Relaxed crystal structures

CuInTeS (I212121), relaxed in HSE06:
{"group": "I2_12_12_1", "cell": {"a": 5.899, "b": 5.916, "c": 11.837}, "sites": [["Cu", "4c", 0, 0.25, 0.1503], ["In", "4c", 0, 0.25, 0.6336], ["Te", "4b", 0.25, 0.4605, 0], ["S", "4a", 0.2396, 0, 0.25]]}

CuInTeS (Cc), relaxed in HSE06:
{"group": "Cc", "cell": {"a": 8.342, "b": 8.342, "c": 7.248, "beta": 125.43}, "sites": [["Cu", "4a", 0.978, 0.9022, 0], ["In", "4a", 0.5185, 0.8612, 0.0001], ["S", "4a", 0.8867, 0.8836, 0.2505], ["Te", "4a", 0.3605, 0.8591, 0.2492]]}

CsY3Cu2Te6 (C2/m), relaxed in HSE06:
{"group": "C2/m", "cell": {"a": 18.753, "b": 4.321, "c": 10.853, "beta": 114.84}, "sites": [["Cs", "2a", 0, 0, 0], ["Y", "2c", 0, 0, 0.5], ["Y", "4i", 0.285, 0, 0.3622], ["Cu", "4i", 0.2732, 0, 0.0801], ["Te", "4i", 0.139, 0, 0.4206], ["Te", "4i", 0.2974, 0, 0.8612], ["Te", "4i", 0.4222, 0, 0.2839]]}
